Relaxed structures from a DFT study of BuSH adsorbed on bare Mo(110)

They can include metastable forms and reference structures, such as a clean host or a free molecule. Learned potentials proposed many of the starting structures, and made any amorphous part.

A slab (C4H10Mo64S), relaxed in r2SCAN+rVV10 with the first 32 atoms held:
79
Lattice="10.8912 0 0 -3.6304 10.2683 0 0 0 28" pbc="T T F"
Mo 0.908 1.284 5
Mo 3.63 1.284 5
Mo 6.353 1.284 5
Mo 9.076 1.284 5
Mo 0 3.851 5
Mo 2.723 3.851 5
Mo 5.446 3.851 5
Mo 8.168 3.851 5
Mo -0.908 6.418 5
Mo 1.815 6.418 5
Mo 4.538 6.418 5
Mo 7.261 6.418 5
Mo -1.815 8.985 5
Mo 0.908 8.985 5
Mo 3.63 8.985 5
Mo 6.353 8.985 5
Mo 0 0 7.223
Mo 2.723 0 7.223
Mo 5.446 0 7.223
Mo 8.168 0 7.223
Mo -0.908 2.567 7.223
Mo 1.815 2.567 7.223
Mo 4.538 2.567 7.223
Mo 7.261 2.567 7.223
Mo -1.815 5.134 7.223
Mo 0.908 5.134 7.223
Mo 3.63 5.134 7.223
Mo 6.353 5.134 7.223
Mo -2.723 7.701 7.223
Mo 0 7.701 7.223
Mo 2.723 7.701 7.223
Mo 5.446 7.701 7.223
Mo 6.358 1.281 9.446
Mo 2.705 3.843 9.439
Mo -0.907 6.417 9.45
Mo 7.279 6.42 9.445
Mo 3.625 8.986 9.447
Mo 0.907 1.281 9.459
Mo 3.635 1.283 9.459
Mo 9.077 1.281 9.453
Mo -0.001 3.852 9.451
Mo 5.44 3.858 9.465
Mo 8.163 3.856 9.456
Mo 1.818 6.414 9.452
Mo 4.546 6.41 9.462
Mo -1.815 8.986 9.459
Mo 0.906 8.986 9.452
Mo 6.351 8.987 9.457
Mo 5.453 7.73 11.55
Mo 0.005 0 11.593
Mo 2.717 0 11.594
Mo 8.163 0.008 11.594
Mo 4.539 2.535 11.558
Mo 7.27 2.544 11.591
Mo 1.808 2.568 11.584
Mo 9.982 2.566 11.59
Mo 0.911 5.134 11.59
Mo 9.072 5.134 11.594
Mo 3.591 5.169 11.637
Mo -2.711 7.698 11.587
Mo 0.001 7.701 11.588
Mo 2.709 7.725 11.595
Mo 1.822 10.263 11.595
Mo 6.395 5.098 11.666
S 4.956 5.177 13.641
H 2.962 7.348 14.234
H 4.915 4.133 14.514
H 5.413 7.338 14.504
C 4.814 6.517 14.911
H 2.444 5.017 14.951
H 0.629 6.724 14.951
C 3.381 6.937 15.168
C 2.462 5.837 15.678
H 5.31 6.128 15.804
C 1.042 6.343 15.89
H 3.401 7.776 15.873
H 0.384 5.548 16.241
H 2.864 5.423 16.611
H 1.015 7.156 16.62

A slab (C4H10Mo64S), relaxed in r2SCAN+rVV10 with the first 32 atoms held:
79
Lattice="10.8912 0 0 -3.6304 10.2683 0 0 0 28" pbc="T T F"
Mo 0.908 1.284 5
Mo 3.63 1.284 5
Mo 6.353 1.284 5
Mo 9.076 1.284 5
Mo 0 3.851 5
Mo 2.723 3.851 5
Mo 5.446 3.851 5
Mo 8.168 3.851 5
Mo -0.908 6.418 5
Mo 1.815 6.418 5
Mo 4.538 6.418 5
Mo 7.261 6.418 5
Mo -1.815 8.985 5
Mo 0.908 8.985 5
Mo 3.63 8.985 5
Mo 6.353 8.985 5
Mo 0 0 7.223
Mo 2.723 0 7.223
Mo 5.446 0 7.223
Mo 8.168 0 7.223
Mo -0.908 2.567 7.223
Mo 1.815 2.567 7.223
Mo 4.538 2.567 7.223
Mo 7.261 2.567 7.223
Mo -1.815 5.134 7.223
Mo 0.908 5.134 7.223
Mo 3.63 5.134 7.223
Mo 6.353 5.134 7.223
Mo -2.723 7.701 7.223
Mo 0 7.701 7.223
Mo 2.723 7.701 7.223
Mo 5.446 7.701 7.223
Mo 0.92 1.289 9.445
Mo 3.633 1.282 9.447
Mo 5.443 3.853 9.449
Mo 8.167 3.851 9.447
Mo -0.907 6.417 9.449
Mo 7.264 6.415 9.442
Mo 3.614 8.981 9.446
Mo 6.356 1.28 9.454
Mo 9.087 1.278 9.473
Mo -0.002 3.853 9.455
Mo 2.725 3.851 9.457
Mo 1.813 6.412 9.462
Mo 4.542 6.416 9.46
Mo -1.819 8.991 9.451
Mo 0.907 8.984 9.451
Mo 6.347 8.991 9.464
Mo 5.449 -0.001 11.596
Mo -0.911 2.587 11.59
Mo 1.834 2.561 11.573
Mo 4.541 2.567 11.593
Mo 7.235 2.585 11.582
Mo 0.919 5.138 11.584
Mo 3.629 5.134 11.593
Mo 6.358 5.125 11.599
Mo 9.061 5.152 11.579
Mo -2.706 7.671 11.59
Mo -0.003 7.705 11.585
Mo 2.715 7.706 11.59
Mo 5.443 7.666 11.553
Mo -0.911 10.267 11.592
Mo 8.121 0.04 11.659
Mo -3.587 10.215 11.654
S 5.892 10.14 13.634
H 9.437 2.811 13.822
H 0.188 2.305 14.332
H 5.862 9.027 14.416
H -0.913 5.21 14.537
C -0.85 2.408 14.671
C 9.493 1.061 15.064
H 0.686 4.686 15.061
H 8.451 1.118 15.385
C -0.356 4.784 15.378
H 10.096 0.594 15.845
C -0.935 3.44 15.793
H 8.91 3.559 16.092
H -0.394 5.505 16.196
H -0.4 3.055 16.668

A slab (C4H10Mo64S), relaxed in r2SCAN+rVV10 with the first 32 atoms held:
79
Lattice="10.8912 0 0 -3.6304 10.2683 0 0 0 28" pbc="T T F"
Mo 0.908 1.284 5
Mo 3.63 1.284 5
Mo 6.353 1.284 5
Mo 9.076 1.284 5
Mo 0 3.851 5
Mo 2.723 3.851 5
Mo 5.446 3.851 5
Mo 8.168 3.851 5
Mo -0.908 6.418 5
Mo 1.815 6.418 5
Mo 4.538 6.418 5
Mo 7.261 6.418 5
Mo -1.815 8.985 5
Mo 0.908 8.985 5
Mo 3.63 8.985 5
Mo 6.353 8.985 5
Mo 0 0 7.223
Mo 2.723 0 7.223
Mo 5.446 0 7.223
Mo 8.168 0 7.223
Mo -0.908 2.567 7.223
Mo 1.815 2.567 7.223
Mo 4.538 2.567 7.223
Mo 7.261 2.567 7.223
Mo -1.815 5.134 7.223
Mo 0.908 5.134 7.223
Mo 3.63 5.134 7.223
Mo 6.353 5.134 7.223
Mo -2.723 7.701 7.223
Mo 0 7.701 7.223
Mo 2.723 7.701 7.223
Mo 5.446 7.701 7.223
Mo 3.628 1.264 9.439
Mo 8.173 3.846 9.446
Mo -0.003 3.853 9.447
Mo 4.533 6.435 9.446
Mo 3.63 8.986 9.449
Mo 0.906 1.287 9.458
Mo 6.348 1.285 9.454
Mo 9.078 1.283 9.451
Mo 2.731 3.847 9.467
Mo 5.436 3.856 9.461
Mo -0.91 6.418 9.454
Mo 1.821 6.415 9.455
Mo 7.264 6.417 9.456
Mo -1.818 8.983 9.46
Mo 0.909 8.985 9.452
Mo 6.354 8.986 9.458
Mo 6.38 5.155 11.545
Mo 5.444 0.004 11.589
Mo 8.169 0.002 11.588
Mo 4.586 2.549 11.641
Mo 1.788 2.559 11.562
Mo 7.294 2.557 11.592
Mo 9.979 2.572 11.596
Mo -1.803 5.133 11.591
Mo 0.886 5.134 11.594
Mo -2.723 7.707 11.594
Mo -0.001 7.7 11.59
Mo 2.724 7.699 11.595
Mo 5.437 7.715 11.584
Mo -3.628 10.263 11.592
Mo -0.903 10.264 11.586
Mo 3.575 5.165 11.666
S 4.252 3.891 13.635
H 6.788 2.654 14.126
H 6.18 5.15 14.18
H 3.368 3.561 14.621
C 5.656 4.361 14.74
H 9.096 2.049 14.872
H 8.342 4.431 14.949
C 6.586 3.212 15.059
C 7.914 3.691 15.637
H 5.214 4.824 15.627
H 6.101 2.494 15.728
C 8.896 2.545 15.827
H 9.849 2.902 16.221
H 8.503 1.793 16.516
H 7.741 4.21 16.586

A slab (C4H10Mo64S), relaxed in r2SCAN+rVV10 with the first 32 atoms held:
79
Lattice="10.8912 0 0 -3.6304 10.2683 0 0 0 28" pbc="T T F"
Mo 0.908 1.284 5
Mo 3.63 1.284 5
Mo 6.353 1.284 5
Mo 9.076 1.284 5
Mo 0 3.851 5
Mo 2.723 3.851 5
Mo 5.446 3.851 5
Mo 8.168 3.851 5
Mo -0.908 6.418 5
Mo 1.815 6.418 5
Mo 4.538 6.418 5
Mo 7.261 6.418 5
Mo -1.815 8.985 5
Mo 0.908 8.985 5
Mo 3.63 8.985 5
Mo 6.353 8.985 5
Mo 0 0 7.223
Mo 2.723 0 7.223
Mo 5.446 0 7.223
Mo 8.168 0 7.223
Mo -0.908 2.567 7.223
Mo 1.815 2.567 7.223
Mo 4.538 2.567 7.223
Mo 7.261 2.567 7.223
Mo -1.815 5.134 7.223
Mo 0.908 5.134 7.223
Mo 3.63 5.134 7.223
Mo 6.353 5.134 7.223
Mo -2.723 7.701 7.223
Mo 0 7.701 7.223
Mo 2.723 7.701 7.223
Mo 5.446 7.701 7.223
Mo 6.352 1.285 9.449
Mo 2.721 3.831 9.439
Mo -0.91 6.42 9.446
Mo 7.265 6.413 9.446
Mo 3.626 9.002 9.446
Mo 0.905 1.282 9.46
Mo 3.632 1.284 9.452
Mo 9.077 1.285 9.458
Mo 8.171 3.85 9.451
Mo -0.002 3.854 9.459
Mo 5.441 3.852 9.453
Mo 1.824 6.414 9.467
Mo 4.529 6.423 9.462
Mo -1.817 8.985 9.454
Mo 0.914 8.982 9.455
Mo 6.356 8.984 9.456
Mo 5.473 7.721 11.546
Mo 0.001 0.006 11.594
Mo 8.161 0.014 11.584
Mo -0.905 2.562 11.592
Mo 1.82 2.563 11.586
Mo 4.537 2.571 11.589
Mo 7.261 2.569 11.588
Mo 0.88 5.126 11.562
Mo 3.678 5.116 11.641
Mo 6.386 5.124 11.591
Mo 9.071 5.139 11.596
Mo -2.711 7.699 11.592
Mo -0.022 7.702 11.594
Mo -0.909 10.267 11.589
Mo 1.817 10.266 11.594
Mo 2.669 7.733 11.666
S 3.339 6.458 13.637
H 5.86 5.193 14.158
H 5.281 7.69 14.192
H 2.45 6.125 14.616
C 4.739 6.914 14.752
H 8.133 4.535 14.98
H 7.428 6.933 15.018
C 5.645 5.751 15.087
H 4.295 7.39 15.63
H 5.133 5.039 15.744
C 6.965 6.208 15.698
C 7.916 5.041 15.925
H 8.863 5.379 16.348
H 7.485 4.304 16.606
H 6.777 6.737 16.638

A slab (C4H10Mo64S), relaxed in r2SCAN+rVV10 with the first 32 atoms held:
79
Lattice="10.8912 0 0 -3.6304 10.2683 0 0 0 28" pbc="T T F"
Mo 0.908 1.284 5
Mo 3.63 1.284 5
Mo 6.353 1.284 5
Mo 9.076 1.284 5
Mo 0 3.851 5
Mo 2.723 3.851 5
Mo 5.446 3.851 5
Mo 8.168 3.851 5
Mo -0.908 6.418 5
Mo 1.815 6.418 5
Mo 4.538 6.418 5
Mo 7.261 6.418 5
Mo -1.815 8.985 5
Mo 0.908 8.985 5
Mo 3.63 8.985 5
Mo 6.353 8.985 5
Mo 0 0 7.223
Mo 2.723 0 7.223
Mo 5.446 0 7.223
Mo 8.168 0 7.223
Mo -0.908 2.567 7.223
Mo 1.815 2.567 7.223
Mo 4.538 2.567 7.223
Mo 7.261 2.567 7.223
Mo -1.815 5.134 7.223
Mo 0.908 5.134 7.223
Mo 3.63 5.134 7.223
Mo 6.353 5.134 7.223
Mo -2.723 7.701 7.223
Mo 0 7.701 7.223
Mo 2.723 7.701 7.223
Mo 5.446 7.701 7.223
Mo 3.62 1.253 9.416
Mo -0.006 3.853 9.444
Mo 5.442 3.853 9.449
Mo 7.284 6.436 9.421
Mo 3.627 8.988 9.444
Mo 0.902 1.285 9.457
Mo 6.349 1.286 9.462
Mo 9.067 1.29 9.459
Mo 2.731 3.841 9.462
Mo 8.164 3.855 9.464
Mo -0.905 6.416 9.454
Mo 1.823 6.412 9.459
Mo 4.55 6.413 9.462
Mo -1.815 8.984 9.457
Mo 0.91 8.983 9.453
Mo 6.35 8.99 9.458
Mo 0.001 -0.001 11.588
Mo 2.719 0 11.584
Mo 8.148 0.001 11.591
Mo 4.531 2.527 11.597
Mo 7.306 2.535 11.628
Mo -0.915 2.586 11.591
Mo 1.812 2.561 11.573
Mo -1.805 5.141 11.594
Mo 0.908 5.134 11.614
Mo 6.393 5.159 11.606
Mo -2.722 7.709 11.585
Mo -0.023 7.719 11.583
Mo 2.724 7.698 11.615
Mo 5.451 7.707 11.574
Mo 1.812 10.259 11.59
Mo 3.613 5.143 11.674
H 2.333 6.047 12.768
S 5.092 4.09 13.349
H 4.415 1.539 14.601
H 1.987 1.036 14.811
H 2.71 3.45 14.752
C 4.679 4.189 15.156
H 4.464 5.245 15.324
C 3.881 1.801 15.522
C 3.511 3.28 15.485
C 2.664 0.901 15.662
H 5.593 3.912 15.686
H -0.682 10.117 15.692
H 4.583 1.627 16.345
H 3.103 3.588 16.454
H 2.1 1.127 16.57

A slab (C4H10Mo64S), relaxed in r2SCAN+rVV10 with the first 32 atoms held:
79
Lattice="10.8912 0 0 -3.6304 10.2683 0 0 0 28" pbc="T T F"
Mo 0.908 1.284 5
Mo 3.63 1.284 5
Mo 6.353 1.284 5
Mo 9.076 1.284 5
Mo 0 3.851 5
Mo 2.723 3.851 5
Mo 5.446 3.851 5
Mo 8.168 3.851 5
Mo -0.908 6.418 5
Mo 1.815 6.418 5
Mo 4.538 6.418 5
Mo 7.261 6.418 5
Mo -1.815 8.985 5
Mo 0.908 8.985 5
Mo 3.63 8.985 5
Mo 6.353 8.985 5
Mo 0 0 7.223
Mo 2.723 0 7.223
Mo 5.446 0 7.223
Mo 8.168 0 7.223
Mo -0.908 2.567 7.223
Mo 1.815 2.567 7.223
Mo 4.538 2.567 7.223
Mo 7.261 2.567 7.223
Mo -1.815 5.134 7.223
Mo 0.908 5.134 7.223
Mo 3.63 5.134 7.223
Mo 6.353 5.134 7.223
Mo -2.723 7.701 7.223
Mo 0 7.701 7.223
Mo 2.723 7.701 7.223
Mo 5.446 7.701 7.223
Mo 0.882 1.262 9.421
Mo 8.169 3.849 9.445
Mo 4.555 6.448 9.417
Mo 0.904 8.987 9.442
Mo 3.623 1.285 9.465
Mo 6.342 1.288 9.454
Mo 9.072 1.285 9.455
Mo 0.005 3.846 9.463
Mo 2.73 3.843 9.45
Mo 5.439 3.855 9.467
Mo -0.899 6.413 9.454
Mo 1.821 6.415 9.468
Mo 7.267 6.415 9.453
Mo -1.813 8.982 9.456
Mo 3.624 8.989 9.456
Mo 6.357 8.986 9.456
Mo 5.433 0.002 11.598
Mo 8.151 0.004 11.584
Mo -0.904 2.564 11.592
Mo 1.783 2.561 11.597
Mo 7.263 2.571 11.599
Mo -1.805 5.121 11.589
Mo 6.385 5.116 11.577
Mo 0.846 5.174 11.63
Mo 3.657 5.162 11.642
Mo 0.01 7.702 11.594
Mo 2.697 7.721 11.595
Mo 5.46 7.688 11.594
Mo 8.155 7.693 11.588
Mo -0.91 10.259 11.577
Mo 7.252 10.259 11.575
Mo 4.605 2.523 11.681
H 3.986 6.806 12.704
S 3.106 3.56 13.336
H 0.802 5.102 14.075
H 2.988 5.943 15.011
H 0.917 7.434 14.96
C 3.032 3.804 15.167
C 0.944 5.281 15.158
H -0.675 6.721 15.212
H 2.451 2.962 15.547
H 4.065 3.72 15.505
C 2.418 5.15 15.51
C 0.376 6.649 15.496
H 0.368 4.486 15.645
H 2.547 5.306 16.588
H 0.457 6.856 16.566

A slab (C4H10Mo64S), relaxed in rev-vdW-DF2 with the first 32 atoms held:
79
Lattice="10.9054 0 0 -3.6351 10.2817 0 0 0 28.0364" pbc="T T F"
Mo 0.909 1.286 5.007
Mo 3.635 1.286 5.007
Mo 6.361 1.286 5.007
Mo 9.088 1.286 5.007
Mo 0 3.856 5.007
Mo 2.727 3.856 5.007
Mo 5.453 3.856 5.007
Mo 8.179 3.856 5.007
Mo -0.909 6.426 5.007
Mo 1.817 6.426 5.007
Mo 4.544 6.426 5.007
Mo 7.27 6.426 5.007
Mo -1.817 8.997 5.007
Mo 0.909 8.997 5.007
Mo 3.635 8.997 5.007
Mo 6.361 8.997 5.007
Mo 0 0 7.232
Mo 2.727 0 7.232
Mo 5.453 0 7.232
Mo 8.179 0 7.232
Mo -0.909 2.57 7.232
Mo 1.817 2.57 7.232
Mo 4.544 2.57 7.232
Mo 7.27 2.57 7.232
Mo -1.817 5.141 7.232
Mo 0.909 5.141 7.232
Mo 3.635 5.141 7.232
Mo 6.361 5.141 7.232
Mo -2.727 7.711 7.232
Mo 0 7.711 7.232
Mo 2.727 7.711 7.232
Mo 5.453 7.711 7.232
Mo 2.709 3.848 9.45
Mo 0.909 1.284 9.469
Mo 3.639 1.283 9.468
Mo 6.366 1.282 9.457
Mo 9.089 1.283 9.463
Mo -0.002 3.857 9.462
Mo 5.447 3.864 9.476
Mo 8.173 3.862 9.467
Mo -0.908 6.425 9.461
Mo 1.821 6.422 9.463
Mo 4.553 6.418 9.473
Mo 7.288 6.429 9.456
Mo -1.818 8.997 9.469
Mo 0.907 8.998 9.462
Mo 3.63 8.999 9.457
Mo 6.36 9 9.465
Mo 0.004 0 11.606
Mo 2.721 0 11.607
Mo 8.174 0.008 11.607
Mo 4.542 2.538 11.569
Mo 7.279 2.546 11.604
Mo 1.812 2.571 11.598
Mo 9.995 2.571 11.602
Mo 0.911 5.141 11.605
Mo 9.085 5.141 11.609
Mo -2.715 7.71 11.601
Mo 0.002 7.71 11.601
Mo 2.714 7.736 11.607
Mo 5.463 7.741 11.561
Mo 1.824 10.275 11.609
Mo 6.408 5.103 11.677
Mo 3.592 5.178 11.651
S 4.968 5.184 13.659
H 2.986 7.367 14.267
H 4.93 4.129 14.54
H 5.452 7.352 14.526
C 4.845 6.532 14.943
H 2.454 5.038 15.027
H 0.638 6.764 15.04
C 3.414 6.963 15.21
C 2.491 5.874 15.749
H 5.35 6.132 15.837
H 3.446 7.82 15.908
C 1.073 6.392 15.982
H 0.414 5.599 16.362
H 2.908 5.464 16.687
H 1.064 7.221 16.706

A slab (C4H10Mo64S), relaxed in vdW-DF2 with the first 32 atoms held:
79
Lattice="11.1831 0 0 -3.7277 10.5435 0 0 0 28.7504" pbc="T T F"
Mo 0.932 1.318 5.134
Mo 3.727 1.318 5.134
Mo 6.523 1.318 5.134
Mo 9.319 1.318 5.134
Mo 0 3.954 5.134
Mo 2.796 3.954 5.134
Mo 5.592 3.954 5.134
Mo 8.387 3.954 5.134
Mo -0.932 6.59 5.134
Mo 1.864 6.59 5.134
Mo 4.66 6.59 5.134
Mo 7.456 6.59 5.134
Mo -1.864 9.226 5.134
Mo 0.932 9.226 5.134
Mo 3.727 9.226 5.134
Mo 6.523 9.226 5.134
Mo 0 0 7.417
Mo 2.796 0 7.417
Mo 5.592 0 7.417
Mo 8.387 0 7.417
Mo -0.932 2.636 7.417
Mo 1.864 2.636 7.417
Mo 4.66 2.636 7.417
Mo 7.456 2.636 7.417
Mo -1.864 5.272 7.417
Mo 0.932 5.272 7.417
Mo 3.727 5.272 7.417
Mo 6.523 5.272 7.417
Mo -2.796 7.907 7.417
Mo 0 7.907 7.417
Mo 2.796 7.907 7.417
Mo 5.592 7.907 7.417
Mo 0.934 1.317 9.713
Mo 3.732 1.315 9.711
Mo 6.529 1.314 9.7
Mo 9.321 1.316 9.706
Mo 2.78 3.95 9.699
Mo -0.002 3.955 9.707
Mo 5.585 3.966 9.726
Mo 8.379 3.961 9.712
Mo -0.93 6.589 9.706
Mo 1.87 6.583 9.707
Mo 4.669 6.577 9.724
Mo 7.473 6.591 9.703
Mo -1.865 9.226 9.713
Mo 0.93 9.227 9.706
Mo 3.721 9.229 9.699
Mo 6.521 9.229 9.708
Mo 0.008 0.003 11.903
Mo 8.381 0.008 11.904
Mo 1.858 2.633 11.896
Mo 4.65 2.588 11.856
Mo 7.468 2.609 11.898
Mo 10.249 2.638 11.899
Mo 0.942 5.269 11.903
Mo 9.309 5.274 11.906
Mo -2.787 7.909 11.898
Mo 0.004 7.905 11.898
Mo 2.784 7.932 11.897
Mo 5.606 7.95 11.853
Mo -0.941 10.54 11.904
Mo 1.87 10.535 11.906
Mo 6.579 5.226 11.982
Mo 3.674 5.319 11.968
S 5.096 5.261 14.069
H 5.054 4.171 14.891
H 3.091 7.416 14.896
H 5.576 7.401 15.074
C 4.989 6.566 15.459
H 2.596 5.044 15.609
H 0.749 6.738 15.734
C 3.553 6.981 15.792
C 2.651 5.858 16.34
H 5.511 6.116 16.305
H 3.615 7.796 16.526
C 1.225 6.355 16.642
H 0.601 5.547 17.03
H 3.101 5.437 17.248
H 1.236 7.16 17.382

A slab (C4H10Mo64S), relaxed in rev-vdW-DF2 with the first 32 atoms held:
79
Lattice="10.9054 0 0 -3.6351 10.2817 0 0 0 28.0364" pbc="T T F"
Mo 0.909 1.286 5.007
Mo 3.635 1.286 5.007
Mo 6.361 1.286 5.007
Mo 9.088 1.286 5.007
Mo 0 3.856 5.007
Mo 2.727 3.856 5.007
Mo 5.453 3.856 5.007
Mo 8.179 3.856 5.007
Mo -0.909 6.426 5.007
Mo 1.817 6.426 5.007
Mo 4.544 6.426 5.007
Mo 7.27 6.426 5.007
Mo -1.817 8.997 5.007
Mo 0.909 8.997 5.007
Mo 3.635 8.997 5.007
Mo 6.361 8.997 5.007
Mo 0 0 7.232
Mo 2.727 0 7.232
Mo 5.453 0 7.232
Mo 8.179 0 7.232
Mo -0.909 2.57 7.232
Mo 1.817 2.57 7.232
Mo 4.544 2.57 7.232
Mo 7.27 2.57 7.232
Mo -1.817 5.141 7.232
Mo 0.909 5.141 7.232
Mo 3.635 5.141 7.232
Mo 6.361 5.141 7.232
Mo -2.727 7.711 7.232
Mo 0 7.711 7.232
Mo 2.727 7.711 7.232
Mo 5.453 7.711 7.232
Mo 3.627 1.255 9.426
Mo 7.293 6.441 9.434
Mo 0.904 1.287 9.467
Mo 6.356 1.287 9.471
Mo 9.081 1.29 9.468
Mo 2.736 3.846 9.474
Mo -0.005 3.858 9.454
Mo 5.448 3.859 9.461
Mo 8.174 3.861 9.474
Mo -0.907 6.424 9.464
Mo 1.825 6.421 9.467
Mo 4.556 6.42 9.474
Mo -1.819 8.995 9.469
Mo 0.912 8.995 9.463
Mo 3.632 8.999 9.454
Mo 6.358 9 9.469
Mo 0.001 -0.001 11.602
Mo 2.722 0.001 11.599
Mo 4.545 2.531 11.611
Mo 7.326 2.531 11.626
Mo -0.911 2.586 11.606
Mo 1.814 2.561 11.585
Mo -1.81 5.148 11.608
Mo 0.9 5.142 11.627
Mo 6.401 5.156 11.625
Mo -2.727 7.718 11.601
Mo -0.022 7.727 11.595
Mo 2.723 7.715 11.626
Mo 5.46 7.719 11.586
Mo 1.813 10.275 11.604
Mo 4.529 10.278 11.606
Mo 3.604 5.157 11.681
H 2.33 6.059 12.787
S 5.048 4.117 13.372
H 4.674 1.481 14.597
H 2.733 3.153 14.734
H 2.328 0.639 14.831
C 4.581 4.16 15.185
H 4.216 5.183 15.349
C 4.111 1.673 15.529
C 3.542 3.092 15.488
C 3.029 0.61 15.684
H 5.522 4.01 15.736
H -0.173 9.881 15.721
H 4.844 1.599 16.352
H 3.072 3.337 16.457
H 2.44 0.762 16.602

A slab (C4H10Mo64S), relaxed in vdW-DF2 with the first 32 atoms held:
79
Lattice="11.1831 0 0 -3.7277 10.5435 0 0 0 28.7504" pbc="T T F"
Mo 0.932 1.318 5.134
Mo 3.727 1.318 5.134
Mo 6.523 1.318 5.134
Mo 9.319 1.318 5.134
Mo 0 3.954 5.134
Mo 2.796 3.954 5.134
Mo 5.592 3.954 5.134
Mo 8.387 3.954 5.134
Mo -0.932 6.59 5.134
Mo 1.864 6.59 5.134
Mo 4.66 6.59 5.134
Mo 7.456 6.59 5.134
Mo -1.864 9.226 5.134
Mo 0.932 9.226 5.134
Mo 3.727 9.226 5.134
Mo 6.523 9.226 5.134
Mo 0 0 7.417
Mo 2.796 0 7.417
Mo 5.592 0 7.417
Mo 8.387 0 7.417
Mo -0.932 2.636 7.417
Mo 1.864 2.636 7.417
Mo 4.66 2.636 7.417
Mo 7.456 2.636 7.417
Mo -1.864 5.272 7.417
Mo 0.932 5.272 7.417
Mo 3.727 5.272 7.417
Mo 6.523 5.272 7.417
Mo -2.796 7.907 7.417
Mo 0 7.907 7.417
Mo 2.796 7.907 7.417
Mo 5.592 7.907 7.417
Mo 0.929 1.32 9.713
Mo 3.725 1.293 9.678
Mo 6.516 1.32 9.715
Mo 9.316 1.32 9.708
Mo 2.808 3.944 9.72
Mo -0.007 3.958 9.698
Mo 5.584 3.959 9.719
Mo 8.382 3.961 9.716
Mo -0.933 6.589 9.706
Mo 1.87 6.585 9.709
Mo 4.673 6.582 9.722
Mo 7.478 6.601 9.679
Mo -1.865 9.227 9.711
Mo 0.933 9.226 9.706
Mo 3.722 9.23 9.699
Mo 6.521 9.228 9.713
Mo 5.582 -0.001 11.904
Mo 1.858 2.619 11.874
Mo 4.667 2.593 11.931
Mo 7.527 2.586 11.906
Mo -0.931 2.651 11.902
Mo -1.866 5.28 11.905
Mo 0.916 5.276 11.918
Mo 6.561 5.282 11.941
Mo -2.798 7.912 11.9
Mo -0.03 7.928 11.889
Mo 2.79 7.92 11.922
Mo 5.605 7.917 11.878
Mo -3.726 10.541 11.901
Mo -0.938 10.541 11.898
Mo 4.646 10.537 11.903
Mo 3.684 5.306 11.974
H 2.386 6.218 13.071
S 5.122 4.28 13.763
H 2.698 2.831 14.889
H 2.765 5.327 15.354
H 0.571 3.973 15.616
C 4.781 4.606 15.623
H 5.251 5.574 15.798
C 2.603 3.23 15.905
C 3.293 4.606 15.987
H 5.341 3.826 16.142
H 0.643 2.313 16.213
C 1.112 3.297 16.285
H 3.125 2.522 16.561
H 3.217 4.986 17.015
H 0.982 3.661 17.309
